Relaxed crystal structures

Ag32O16N15HS8 (P1), relaxed in r2SCANh:
{"group": "P1", "cell": {"a": 10.155, "b": 11.623, "c": 9.197, "alpha": 90.65, "beta": 90.11, "gamma": 89.95}, "sites": [["Ag", "1a", 0.0555, 0.1017, 0], ["Ag", "1a", 0.069, 0.6314, 0.9747], ["Ag", "1a", 0.9326, 0.4095, 0.5002], ["Ag", "1a", 0.9442, 0.9095, 0.4991], ["Ag", "1a", 0.5659, 0.1599, 0.0063], ["Ag", "1a", 0.5483, 0.6525, -0.0041], ["Ag", "1a", 0.4405, 0.3509, 0.5067], ["Ag", "1a", 0.4462, 0.8541, 0.4852], ["Ag", "1a", 0.0819, 0.2807, 0.2371], ["Ag", "1a", 0.0691, 0.8002, 0.1839], ["Ag", "1a", 0.9037, 0.2145, 0.7163], ["Ag", "1a", 0.9035, 0.7118, 0.7006], ["Ag", "1a", 0.6011, 0.4589, 0.2104], ["Ag", "1a", 0.6045, 0.962, 0.2103], ["Ag", "1a", 0.4229, 0.0404, 0.7259], ["Ag", "1a", 0.4207, 0.5343, 0.7366], ["Ag", "1a", 0.1455, 0.4704, 0.7272], ["Ag", "1a", 0.1463, 0.975, 0.7183], ["Ag", "1a", 0.8681, 0.0515, 0.2429], ["Ag", "1a", 0.8674, 0.5428, 0.2224], ["Ag", "1a", 0.6374, 0.2964, 0.7433], ["Ag", "1a", 0.6395, 0.7933, 0.7292], ["Ag", "1a", 0.3578, 0.2225, 0.2299], ["Ag", "1a", 0.3421, 0.749, 0.1881], ["Ag", "1a", 0.1654, 0.2721, 0.5482], ["Ag", "1a", 0.1853, 0.7681, 0.5283], ["Ag", "1a", 0.8151, 0.259, 0.0715], ["Ag", "1a", 0.8044, 0.7454, 0.0466], ["Ag", "1a", 0.6803, 0.5025, 0.5658], ["Ag", "1a", 0.6862, 0.9977, 0.5566], ["Ag", "1a", 0.3281, 0.0345, 0.024], ["Ag", "1a", 0.3013, 0.5166, 0.0946], ["O", "1a", 0.1765, 0.0888, 0.4633], ["O", "1a", 0.1009, 0.6399, 0.3814], ["O", "1a", 0.9183, 0.3845, 0.9441], ["O", "1a", 0.9129, 0.8782, 0.9375], ["O", "1a", 0.5749, 0.1238, 0.4385], ["O", "1a", 0.5782, 0.6252, 0.4288], ["O", "1a", 0.362, 0.3525, 0.9758], ["O", "1a", 0.347, 0.8498, 0.947], ["O", "1a", 0.2237, 0.2148, 0.8447], ["O", "1a", 0.2221, 0.7143, 0.7958], ["O", "1a", 0.7593, 0.2557, 0.4106], ["O", "1a", 0.7614, 0.7562, 0.3858], ["O", "1a", 0.735, 0.0127, 0.8855], ["O", "1a", 0.7393, 0.5182, 0.8922], ["O", "1a", 0.238, 0.4775, 0.4507], ["O", "1a", 0.2838, -0.0481, 0.3024], ["N", "1a", 0.0296, 0.4465, 0.3021], ["N", "1a", 0.0377, 0.9587, 0.3047], ["N", "1a", 0.9655, 0.0519, 0.7951], ["N", "1a", 0.9666, 0.5535, 0.7916], ["N", "1a", 0.5358, 0.3037, 0.3043], ["N", "1a", 0.5352, 0.7997, 0.2831], ["N", "1a", 0.4686, 0.2053, 0.8119], ["N", "1a", 0.4674, 0.7068, 0.791], ["N", "1a", 0.1796, 0.1231, 0.1912], ["H", "1a", 0.1803, 0.6955, 0.1011], ["N", "1a", 0.8159, 0.3869, 0.6931], ["N", "1a", 0.8183, 0.8861, 0.6841], ["N", "1a", 0.687, 0.1393, 0.195], ["N", "1a", 0.6818, 0.6316, 0.1796], ["N", "1a", 0.3273, 0.3714, 0.7045], ["N", "1a", 0.3298, 0.8783, 0.6769], ["S", "1a", 0.169, 0.0298, 0.319], ["S", "1a", 0.1579, 0.5254, 0.3292], ["S", "1a", 0.8589, 0.464, 0.8346], ["S", "1a", 0.8565, 0.961, 0.8294], ["S", "1a", 0.6407, 0.2093, 0.3412], ["S", "1a", 0.6405, 0.707, 0.3242], ["S", "1a", 0.3436, 0.2861, 0.8373], ["S", "1a", 0.342, 0.7863, 0.8055]]}

Ag32IrO16N15S8 (P1), relaxed in r2SCANh:
{"group": "P1", "cell": {"a": 10.46, "b": 11.671, "c": 9.034, "alpha": 88.74, "beta": 88.94, "gamma": 90.07}, "sites": [["Ag", "1a", 0.0555, 0.1017, 0], ["Ag", "1a", -0.0138, 0.6361, 0.9699], ["Ag", "1a", 0.9376, 0.4052, 0.4893], ["Ag", "1a", 0.9321, 0.9111, 0.5107], ["Ag", "1a", 0.5451, 0.147, 0.0006], ["Ag", "1a", 0.5407, 0.6431, 0.0232], ["Ag", "1a", 0.4403, 0.3478, 0.5024], ["Ag", "1a", 0.4477, 0.8539, 0.5219], ["Ag", "1a", 0.0982, 0.3026, 0.1926], ["Ag", "1a", 0.1007, 0.8194, 0.2202], ["Ag", "1a", 0.8966, 0.2012, 0.7076], ["Ag", "1a", 0.8841, 0.7054, 0.6911], ["Ag", "1a", 0.6136, 0.4538, 0.2315], ["Ag", "1a", 0.6115, 0.9549, 0.2176], ["Ag", "1a", 0.3835, 0.0415, 0.7257], ["Ag", "1a", 0.3964, 0.5449, 0.7152], ["Ag", "1a", 0.133, 0.468, 0.7294], ["Ag", "1a", 0.1303, 0.9519, 0.7422], ["Ag", "1a", 0.858, 0.0492, 0.2383], ["Ag", "1a", 0.8636, 0.5509, 0.2337], ["Ag", "1a", 0.6326, 0.276, 0.7319], ["Ag", "1a", 0.6336, 0.7889, 0.7553], ["Ag", "1a", 0.3582, 0.2085, 0.2395], ["Ag", "1a", 0.3648, 0.7594, 0.2459], ["Ag", "1a", 0.1832, 0.2707, 0.5596], ["Ag", "1a", 0.2005, 0.7534, 0.5476], ["Ag", "1a", 0.7974, 0.2454, 0.0508], ["Ag", "1a", 0.7773, 0.7616, 0.0782], ["Ag", "1a", 0.6792, 0.4812, 0.5576], ["Ag", "1a", 0.6818, 0.9974, 0.5742], ["Ag", "1a", 0.2942, -0.0023, 0.0774], ["Ag", "1a", 0.3553, 0.4471, 0.1427], ["O", "1a", 0.0676, 0.1531, 0.4421], ["O", "1a", 0.1009, 0.6193, 0.4391], ["O", "1a", 0.9081, 0.3725, 0.9347], ["O", "1a", 0.9024, 0.874, 0.9582], ["O", "1a", 0.5715, 0.1136, 0.4405], ["O", "1a", 0.5676, 0.618, 0.4607], ["O", "1a", 0.4235, 0.3824, 0.932], ["O", "1a", 0.4004, 0.87, 0.9578], ["O", "1a", 0.2381, 0.2555, 0.9127], ["O", "1a", 0.2342, 0.728, 0.9035], ["O", "1a", 0.75, 0.2464, 0.4013], ["O", "1a", 0.7607, 0.7335, 0.4267], ["O", "1a", 0.736, 0.0133, 0.9026], ["O", "1a", 0.7295, 0.5008, 0.8814], ["O", "1a", 0.2596, 0.4782, 0.3662], ["O", "1a", 0.2419, 0.0156, 0.4259], ["N", "1a", 0.0317, 0.4593, 0.2852], ["N", "1a", 0.0271, 0.9708, 0.3159], ["N", "1a", 0.9611, 0.0427, 0.8015], ["N", "1a", 0.948, 0.5406, 0.767], ["N", "1a", 0.5325, 0.2935, 0.2989], ["N", "1a", 0.5507, 0.8041, 0.3266], ["N", "1a", 0.4514, 0.2015, 0.7975], ["N", "1a", 0.4602, 0.701, 0.8111], ["N", "1a", 0.1791, 0.125, 0.1951], ["Ir", "1a", 0.2002, 0.6362, 0.1095], ["N", "1a", 0.8089, 0.3696, 0.6821], ["N", "1a", 0.8077, 0.8832, 0.7021], ["N", "1a", 0.6767, 0.1319, 0.1872], ["N", "1a", 0.6757, 0.6318, 0.2084], ["N", "1a", 0.312, 0.3729, 0.691], ["N", "1a", 0.3083, 0.8628, 0.7031], ["S", "1a", 0.1308, 0.0631, 0.3497], ["S", "1a", 0.1466, 0.5478, 0.3098], ["S", "1a", 0.8465, 0.4495, 0.8208], ["S", "1a", 0.8505, 0.9565, 0.8443], ["S", "1a", 0.6352, 0.1992, 0.3362], ["S", "1a", 0.6398, 0.6999, 0.36], ["S", "1a", 0.3537, 0.2997, 0.8377], ["S", "1a", 0.3519, 0.7884, 0.8461]]}

Ag32O16N16SeS7 (P1), relaxed in r2SCANh:
{"group": "P1", "cell": {"a": 10.387, "b": 11.65, "c": 9.031, "alpha": 89.94, "beta": 90.04, "gamma": 89.82}, "sites": [["Ag", "1a", 0.0555, 0.1017, 0], ["Ag", "1a", 0.0533, 0.6079, 0.9922], ["Ag", "1a", 0.9395, 0.3986, 0.5007], ["Ag", "1a", 0.9434, 0.9041, 0.5001], ["Ag", "1a", 0.5551, 0.1529, 0.0007], ["Ag", "1a", 0.556, 0.6531, -0.0034], ["Ag", "1a", 0.4438, 0.355, 0.5013], ["Ag", "1a", 0.4456, 0.8566, 0.4989], ["Ag", "1a", 0.0977, 0.2956, 0.2057], ["Ag", "1a", 0.1006, 0.8058, 0.2085], ["Ag", "1a", 0.8964, 0.2063, 0.7166], ["Ag", "1a", 0.8973, 0.7062, 0.7077], ["Ag", "1a", 0.5954, 0.459, 0.2143], ["Ag", "1a", 0.6013, 0.9591, 0.2137], ["Ag", "1a", 0.3997, 0.0509, 0.7146], ["Ag", "1a", 0.3975, 0.55, 0.7112], ["Ag", "1a", 0.1375, 0.4657, 0.7342], ["Ag", "1a", 0.1403, 0.9686, 0.7354], ["Ag", "1a", 0.8596, 0.043, 0.2369], ["Ag", "1a", 0.855, 0.5374, 0.2306], ["Ag", "1a", 0.6373, 0.2908, 0.7368], ["Ag", "1a", 0.6394, 0.7908, 0.7335], ["Ag", "1a", 0.3595, 0.2166, 0.2355], ["Ag", "1a", 0.3617, 0.7229, 0.229], ["Ag", "1a", 0.1938, 0.2627, 0.5609], ["Ag", "1a", 0.1932, 0.7679, 0.5607], ["Ag", "1a", 0.806, 0.2451, 0.0603], ["Ag", "1a", 0.8063, 0.7439, 0.0592], ["Ag", "1a", 0.6905, 0.4947, 0.5607], ["Ag", "1a", 0.6926, 0.9962, 0.5612], ["Ag", "1a", 0.3085, 0.011, 0.0609], ["Ag", "1a", 0.3089, 0.5209, 0.0483], ["O", "1a", 0.0838, 0.1359, 0.446], ["O", "1a", 0.0746, 0.6417, 0.4605], ["O", "1a", 0.9153, 0.3745, 0.9481], ["O", "1a", 0.9177, 0.8716, 0.9459], ["O", "1a", 0.5827, 0.1253, 0.4482], ["O", "1a", 0.5841, 0.6265, 0.4478], ["O", "1a", 0.4148, 0.3821, 0.9503], ["O", "1a", 0.4172, 0.8814, 0.9478], ["O", "1a", 0.2391, 0.2492, 0.899], ["O", "1a", 0.2402, 0.7507, 0.893], ["O", "1a", 0.7579, 0.2587, 0.3977], ["O", "1a", 0.7608, 0.7577, 0.3938], ["O", "1a", 0.7407, 0.0052, 0.9002], ["O", "1a", 0.7387, 0.5075, 0.8979], ["O", "1a", 0.2749, 0.4987, 0.4039], ["O", "1a", 0.2583, 0.9999, 0.4001], ["N", "1a", 0.0263, 0.4506, 0.2952], ["N", "1a", 0.0352, 0.9622, 0.2994], ["N", "1a", 0.9625, 0.0463, 0.7985], ["N", "1a", 0.9605, 0.546, 0.7947], ["N", "1a", 0.5346, 0.298, 0.2982], ["N", "1a", 0.5373, 0.7995, 0.2974], ["N", "1a", 0.4624, 0.21, 0.7996], ["N", "1a", 0.4634, 0.7099, 0.7948], ["N", "1a", 0.1829, 0.1241, 0.1908], ["N", "1a", 0.183, 0.6357, 0.1782], ["N", "1a", 0.8154, 0.3797, 0.6932], ["N", "1a", 0.8177, 0.8814, 0.6912], ["N", "1a", 0.6806, 0.1324, 0.1924], ["N", "1a", 0.6787, 0.6315, 0.1902], ["N", "1a", 0.3173, 0.376, 0.694], ["N", "1a", 0.3205, 0.8788, 0.691], ["S", "1a", 0.142, 0.0525, 0.3383], ["Se", "1a", 0.1417, 0.5527, 0.3369], ["S", "1a", 0.8556, 0.4552, 0.8376], ["S", "1a", 0.8576, 0.9541, 0.838], ["S", "1a", 0.6407, 0.2069, 0.3381], ["S", "1a", 0.6423, 0.7069, 0.3364], ["S", "1a", 0.3562, 0.3014, 0.8397], ["S", "1a", 0.3584, 0.8021, 0.8354]]}

Ag31N16S8O16I (P1), relaxed in r2SCANh:
{"group": "P1", "cell": {"a": 10.395, "b": 11.612, "c": 9.067, "alpha": 89.68, "beta": 90.35, "gamma": 90.12}, "sites": [["Ag", "1a", 0.0555, 0.1017, 0], ["Ag", "1a", 0.0439, 0.615, -0.0034], ["Ag", "1a", 0.9401, 0.3969, 0.5014], ["Ag", "1a", 0.9414, 0.9002, 0.4991], ["Ag", "1a", 0.5577, 0.1431, -0.0051], ["Ag", "1a", 0.5587, 0.6513, -0.0021], ["Ag", "1a", 0.4445, 0.3466, 0.4941], ["Ag", "1a", 0.4435, 0.8475, 0.5023], ["Ag", "1a", 0.1012, 0.2975, 0.2139], ["Ag", "1a", 0.102, 0.7995, 0.1961], ["Ag", "1a", 0.9018, 0.2038, 0.7152], ["Ag", "1a", 0.8985, 0.7033, 0.7096], ["Ag", "1a", 0.6046, 0.4524, 0.21], ["Ag", "1a", 0.6028, 0.9522, 0.2116], ["Ag", "1a", 0.4015, 0.0392, 0.706], ["Ag", "1a", 0.4025, 0.5431, 0.7048], ["Ag", "1a", 0.1411, 0.4589, 0.7317], ["Ag", "1a", 0.1396, 0.9626, 0.7361], ["Ag", "1a", 0.861, 0.0364, 0.2333], ["Ag", "1a", 0.8588, 0.5389, 0.2346], ["Ag", "1a", 0.6429, 0.282, 0.7317], ["Ag", "1a", 0.6385, 0.7872, 0.7364], ["Ag", "1a", 0.3616, 0.2095, 0.2324], ["Ag", "1a", 0.3574, 0.7199, 0.2422], ["Ag", "1a", 0.1926, 0.2563, 0.5564], ["Ag", "1a", 0.1853, 0.7632, 0.5561], ["Ag", "1a", 0.8064, 0.2428, 0.0596], ["Ag", "1a", 0.8041, 0.7479, 0.0656], ["Ag", "1a", 0.689, 0.4887, 0.5609], ["Ag", "1a", 0.6914, 0.9907, 0.5616], ["Ag", "1a", 0.3045, 0.0055, 0.0592], ["I", "1a", 0.3008, 0.4922, 0.0732], ["O", "1a", 0.0816, 0.1282, 0.4441], ["O", "1a", 0.0663, 0.6465, 0.4288], ["O", "1a", 0.918, 0.3713, 0.9473], ["O", "1a", 0.9192, 0.8684, 0.9462], ["O", "1a", 0.5817, 0.1155, 0.441], ["O", "1a", 0.5768, 0.6139, 0.4409], ["O", "1a", 0.4274, 0.3681, 0.9374], ["O", "1a", 0.4123, 0.8758, 0.9461], ["O", "1a", 0.2478, 0.2367, 0.8898], ["O", "1a", 0.2383, 0.7409, 0.8942], ["O", "1a", 0.7593, 0.2492, 0.3988], ["O", "1a", 0.7555, 0.7482, 0.4097], ["O", "1a", 0.7432, 0.0024, 0.8994], ["O", "1a", 0.7428, 0.5052, 0.8952], ["O", "1a", 0.244, 0.5098, 0.4265], ["O", "1a", 0.258, 0.9947, 0.3985], ["N", "1a", 0.0326, 0.4575, 0.3045], ["N", "1a", 0.0356, 0.954, 0.2975], ["N", "1a", 0.9649, 0.0432, 0.7985], ["N", "1a", 0.965, 0.5425, 0.7925], ["N", "1a", 0.538, 0.2916, 0.2945], ["N", "1a", 0.537, 0.7945, 0.3015], ["N", "1a", 0.4687, 0.1976, 0.7873], ["N", "1a", 0.4622, 0.7045, 0.7952], ["N", "1a", 0.1814, 0.1207, 0.1911], ["N", "1a", 0.1833, 0.6175, 0.1942], ["N", "1a", 0.8179, 0.3761, 0.6926], ["N", "1a", 0.818, 0.8779, 0.6924], ["N", "1a", 0.6829, 0.1268, 0.1888], ["N", "1a", 0.6825, 0.6311, 0.1925], ["N", "1a", 0.3216, 0.3666, 0.6862], ["N", "1a", 0.3147, 0.869, 0.6902], ["S", "1a", 0.1412, 0.0464, 0.3365], ["S", "1a", 0.1318, 0.5525, 0.3462], ["S", "1a", 0.8591, 0.4524, 0.836], ["S", "1a", 0.8593, 0.9513, 0.8375], ["S", "1a", 0.6425, 0.1991, 0.335], ["S", "1a", 0.6403, 0.7, 0.34], ["S", "1a", 0.3637, 0.2887, 0.8272], ["S", "1a", 0.3555, 0.7938, 0.8354]]}

Ag32BiO16N15S8 (P1), relaxed in r2SCANh:
{"group": "P1", "cell": {"a": 10.347, "b": 11.582, "c": 9.341, "alpha": 89.31, "beta": 89.28, "gamma": 88.71}, "sites": [["Ag", "1a", 0.0555, 0.1017, 0], ["Ag", "1a", 0.0001, 0.631, 0.9765], ["Ag", "1a", 0.9137, 0.4027, 0.5061], ["Ag", "1a", 0.9407, 0.9111, 0.5027], ["Ag", "1a", 0.5507, 0.1584, 0.0105], ["Ag", "1a", 0.5525, 0.6534, 0.0152], ["Ag", "1a", 0.4348, 0.3482, 0.5131], ["Ag", "1a", 0.4529, 0.8522, 0.511], ["Ag", "1a", 0.0781, 0.2863, 0.2294], ["Ag", "1a", 0.078, 0.7991, 0.1831], ["Ag", "1a", 0.897, 0.2097, 0.7175], ["Ag", "1a", 0.8986, 0.7108, 0.6958], ["Ag", "1a", 0.606, 0.4637, 0.2415], ["Ag", "1a", 0.6145, 0.9652, 0.2171], ["Ag", "1a", 0.4242, 0.0302, 0.7173], ["Ag", "1a", 0.4179, 0.5321, 0.7542], ["Ag", "1a", 0.1383, 0.4669, 0.7358], ["Ag", "1a", 0.1431, 0.9654, 0.7269], ["Ag", "1a", 0.8642, 0.0545, 0.2399], ["Ag", "1a", 0.8633, 0.5488, 0.2369], ["Ag", "1a", 0.6248, 0.2872, 0.7485], ["Ag", "1a", 0.6443, 0.7933, 0.7434], ["Ag", "1a", 0.3514, 0.219, 0.24], ["Ag", "1a", 0.3559, 0.7811, 0.232], ["Ag", "1a", 0.1529, 0.2828, 0.5368], ["Ag", "1a", 0.193, 0.7561, 0.5531], ["Ag", "1a", 0.7997, 0.2584, 0.0636], ["Ag", "1a", 0.7875, 0.7669, 0.0761], ["Ag", "1a", 0.6648, 0.4976, 0.5758], ["Ag", "1a", 0.686, 1.0011, 0.5666], ["Ag", "1a", 0.3092, 0.0169, 0.0486], ["Ag", "1a", 0.4231, 0.4378, 0.0397], ["O", "1a", 0.1311, 0.1007, 0.46], ["O", "1a", 0.0802, 0.6256, 0.4492], ["O", "1a", 0.9055, 0.3781, 0.9371], ["O", "1a", 0.9038, 0.8773, 0.9455], ["O", "1a", 0.573, 0.1199, 0.4347], ["O", "1a", 0.5676, 0.6248, 0.4412], ["O", "1a", 0.29, 0.2996, 0.9646], ["O", "1a", 0.3991, 0.8692, 0.9411], ["O", "1a", 0.2213, 0.1889, 0.7647], ["O", "1a", 0.2422, 0.7249, 0.8702], ["O", "1a", 0.7479, 0.256, 0.4045], ["O", "1a", 0.7634, 0.7371, 0.4185], ["O", "1a", 0.7359, 0.0201, 0.8869], ["O", "1a", 0.7293, 0.5163, 0.8881], ["O", "1a", 0.2362, 0.4639, 0.4362], ["O", "1a", 0.2712, -0.0381, 0.3416], ["N", "1a", 0.0194, 0.4471, 0.3187], ["N", "1a", 0.0307, 0.9568, 0.3015], ["N", "1a", 0.9662, 0.0485, 0.8014], ["N", "1a", 0.9496, 0.5427, 0.7738], ["N", "1a", 0.5252, 0.304, 0.3074], ["N", "1a", 0.5525, 0.8132, 0.3155], ["N", "1a", 0.4585, 0.1951, 0.8121], ["N", "1a", 0.476, 0.701, 0.8015], ["N", "1a", 0.1762, 0.1218, 0.1922], ["Bi", "1a", 0.2295, 0.6082, 0.1099], ["N", "1a", 0.797, 0.3784, 0.696], ["N", "1a", 0.8183, 0.8895, 0.6928], ["N", "1a", 0.68, 0.1438, 0.1922], ["N", "1a", 0.6807, 0.6387, 0.2015], ["N", "1a", 0.3265, 0.3755, 0.7124], ["N", "1a", 0.3213, 0.8633, 0.6874], ["S", "1a", 0.1516, 0.0335, 0.3274], ["S", "1a", 0.1348, 0.5297, 0.3562], ["S", "1a", 0.8447, 0.4582, 0.8275], ["S", "1a", 0.8548, 0.9625, 0.8348], ["S", "1a", 0.6335, 0.2089, 0.3387], ["S", "1a", 0.6428, 0.7076, 0.3485], ["S", "1a", 0.3244, 0.2651, 0.8153], ["S", "1a", 0.3589, 0.788, 0.827]]}

Ag32SbO16N15S8 (P1), relaxed in r2SCAN:
{"group": "P1", "cell": {"a": 10.445, "b": 11.857, "c": 9.09, "alpha": 88.8, "beta": 89.94, "gamma": 88.33}, "sites": [["Ag", "1a", 0.0555, 0.1017, 0], ["Ag", "1a", 0.0078, 0.5992, 0.9553], ["Ag", "1a", 0.9367, 0.3892, 0.4998], ["Ag", "1a", 0.9462, 0.9167, 0.5058], ["Ag", "1a", 0.553, 0.1361, 0.992], ["Ag", "1a", 0.5651, 0.654, 0.9959], ["Ag", "1a", 0.444, 0.3539, 0.4958], ["Ag", "1a", 0.4569, 0.8536, 0.4976], ["Ag", "1a", 0.107, 0.3096, 0.2019], ["Ag", "1a", 0.1247, 0.8414, 0.2107], ["Ag", "1a", 0.8945, 0.1937, 0.7173], ["Ag", "1a", 0.8868, 0.6998, 0.6844], ["Ag", "1a", 0.6096, 0.4594, 0.2185], ["Ag", "1a", 0.6242, 0.96, 0.2173], ["Ag", "1a", 0.3945, 0.04, 0.7002], ["Ag", "1a", 0.4055, 0.5421, 0.7215], ["Ag", "1a", 0.1341, 0.4609, 0.7294], ["Ag", "1a", 0.1412, 0.9603, 0.7318], ["Ag", "1a", 0.8662, 0.0565, 0.2384], ["Ag", "1a", 0.8678, 0.5388, 0.2362], ["Ag", "1a", 0.6335, 0.2676, 0.7218], ["Ag", "1a", 0.6416, 0.7932, 0.7357], ["Ag", "1a", 0.3626, 0.2212, 0.2232], ["Ag", "1a", 0.3836, 0.7637, 0.2148], ["Ag", "1a", 0.1982, 0.2724, 0.5602], ["Ag", "1a", 0.194, 0.7715, 0.5325], ["Ag", "1a", 0.795, 0.2437, 0.0442], ["Ag", "1a", 0.8066, 0.7445, 0.0607], ["Ag", "1a", 0.6779, 0.4749, 0.5434], ["Ag", "1a", 0.6899, -0.0008, 0.5648], ["Ag", "1a", 0.3079, 0.0125, 0.0556], ["Ag", "1a", 0.37, 0.4977, 0.0555], ["O", "1a", 0.0835, 0.1598, 0.4401], ["O", "1a", 0.0753, 0.631, 0.4617], ["O", "1a", 0.9003, 0.3731, 0.9367], ["O", "1a", 0.9252, 0.8599, 0.9427], ["O", "1a", 0.5793, 0.1246, 0.437], ["O", "1a", 0.5846, 0.6246, 0.4437], ["O", "1a", 0.4383, 0.352, 0.9439], ["O", "1a", 0.4048, 0.8716, 0.9383], ["O", "1a", 0.2444, 0.2452, 0.8974], ["O", "1a", 0.2392, 0.7396, 0.8666], ["O", "1a", 0.7572, 0.2512, 0.3898], ["O", "1a", 0.7786, 0.7339, 0.4062], ["O", "1a", 0.7462, 0.9957, 0.9081], ["O", "1a", 0.7176, 0.4975, 0.8651], ["O", "1a", 0.2546, 0.4961, 0.4288], ["O", "1a", 0.2615, 0.0228, 0.412], ["N", "1a", 0.0378, 0.4553, 0.3156], ["N", "1a", 0.0402, 0.9819, 0.3148], ["N", "1a", 0.9662, 0.0377, 0.8035], ["N", "1a", 0.9383, 0.5292, 0.7549], ["N", "1a", 0.5351, 0.3013, 0.2903], ["N", "1a", 0.5652, 0.8065, 0.306], ["N", "1a", 0.4597, 0.19, 0.7845], ["N", "1a", 0.4696, 0.7053, 0.7884], ["N", "1a", 0.1845, 0.1333, 0.1867], ["Sb", "1a", 0.1951, 0.6447, 0.1202], ["N", "1a", 0.8042, 0.3588, 0.6807], ["N", "1a", 0.8197, 0.882, 0.691], ["N", "1a", 0.6803, 0.1338, 0.1835], ["N", "1a", 0.6884, 0.6305, 0.1915], ["N", "1a", 0.3249, 0.3737, 0.697], ["N", "1a", 0.3211, 0.8718, 0.6759], ["S", "1a", 0.1453, 0.0721, 0.3433], ["S", "1a", 0.138, 0.5465, 0.3592], ["S", "1a", 0.8377, 0.4436, 0.814], ["S", "1a", 0.8622, 0.9466, 0.8406], ["S", "1a", 0.6394, 0.2061, 0.3297], ["S", "1a", 0.6562, 0.7018, 0.3419], ["S", "1a", 0.3632, 0.2879, 0.8335], ["S", "1a", 0.3587, 0.7944, 0.8209]]}

TlAg31O16N16S8 (P1), relaxed in r2SCANh:
{"group": "P1", "cell": {"a": 10.244, "b": 11.733, "c": 9.047, "alpha": 89.46, "beta": 90.55, "gamma": 90.34}, "sites": [["Ag", "1a", 0.0555, 0.1037, 0], ["Ag", "1a", 0.0609, 0.5864, 0.9956], ["Ag", "1a", 0.9294, 0.4145, 0.4949], ["Ag", "1a", 0.9284, 0.9194, 0.5006], ["Ag", "1a", 0.5607, 0.1584, -0.0161], ["Ag", "1a", 0.5477, 0.6582, -0.0114], ["Ag", "1a", 0.4289, 0.3544, 0.4875], ["Ag", "1a", 0.4326, 0.8503, 0.4871], ["Ag", "1a", 0.0857, 0.3015, 0.2368], ["Tl", "1a", 0.072, 0.8282, 0.1219], ["Ag", "1a", 0.9172, 0.2237, 0.7336], ["Ag", "1a", 0.9194, 0.7243, 0.7273], ["Ag", "1a", 0.5719, 0.4813, 0.231], ["Ag", "1a", 0.5717, 0.9785, 0.2273], ["Ag", "1a", 0.4025, 0.0388, 0.7105], ["Ag", "1a", 0.4058, 0.5413, 0.7098], ["Ag", "1a", 0.1362, 0.4661, 0.7281], ["Ag", "1a", 0.1326, 0.9677, 0.7317], ["Ag", "1a", 0.8474, 0.056, 0.2378], ["Ag", "1a", 0.8465, 0.5426, 0.2223], ["Ag", "1a", 0.6411, 0.2881, 0.7122], ["Ag", "1a", 0.6382, 0.7909, 0.7229], ["Ag", "1a", 0.3527, 0.2236, 0.2232], ["Ag", "1a", 0.3631, 0.7062, 0.227], ["Ag", "1a", 0.1568, 0.2744, 0.5452], ["Ag", "1a", 0.1679, 0.7761, 0.5344], ["Ag", "1a", 0.8292, 0.2417, 0.0385], ["Ag", "1a", 0.8132, 0.7264, 0.0111], ["Ag", "1a", 0.6498, 0.4966, 0.5393], ["Ag", "1a", 0.6542, 0.9901, 0.5372], ["Ag", "1a", 0.3257, 0.0317, 0.0294], ["Ag", "1a", 0.3097, 0.4788, 0.0693], ["O", "1a", 0.1805, 0.0932, 0.4698], ["O", "1a", 0.0612, 0.6621, 0.3886], ["O", "1a", 0.8367, 0.4236, 0.9624], ["O", "1a", 0.8309, 0.924, 0.9685], ["O", "1a", 0.6434, 0.1759, 0.4608], ["O", "1a", 0.6662, 0.681, 0.4579], ["O", "1a", 0.412, 0.3614, 0.9412], ["O", "1a", 0.3611, 0.8507, 0.9512], ["O", "1a", 0.2342, 0.2328, 0.8685], ["O", "1a", 0.2182, 0.7151, 0.8268], ["O", "1a", 0.7684, 0.3075, 0.3085], ["O", "1a", 0.775, 0.8124, 0.2906], ["O", "1a", 0.7171, 0.0539, 0.802], ["O", "1a", 0.7173, 0.5511, 0.7987], ["O", "1a", 0.2307, 0.5224, 0.4396], ["O", "1a", 0.2615, -0.0423, 0.2936], ["N", "1a", 0.0249, 0.4646, 0.2987], ["N", "1a", 0.0223, 0.9788, 0.3101], ["N", "1a", 0.9615, 0.0543, 0.8004], ["N", "1a", 0.9618, 0.5532, 0.7899], ["N", "1a", 0.5247, 0.3106, 0.2879], ["N", "1a", 0.5297, 0.8068, 0.2886], ["N", "1a", 0.4637, 0.2024, 0.7772], ["N", "1a", 0.4589, 0.7079, 0.7805], ["N", "1a", 0.169, 0.1389, 0.1941], ["N", "1a", 0.1985, 0.5993, 0.1805], ["N", "1a", 0.8221, 0.3817, 0.6888], ["N", "1a", 0.8213, 0.8836, 0.6949], ["N", "1a", 0.6647, 0.1405, 0.1877], ["N", "1a", 0.6689, 0.6395, 0.1842], ["N", "1a", 0.3167, 0.3733, 0.6835], ["N", "1a", 0.3105, 0.875, 0.6778], ["S", "1a", 0.1558, 0.0412, 0.3224], ["S", "1a", 0.1327, 0.5601, 0.3306], ["S", "1a", 0.8346, 0.4781, 0.8131], ["S", "1a", 0.8321, 0.9792, 0.8202], ["S", "1a", 0.6505, 0.2347, 0.3147], ["S", "1a", 0.6611, 0.7364, 0.3094], ["S", "1a", 0.3544, 0.29, 0.8194], ["S", "1a", 0.3376, 0.7849, 0.8135]]}
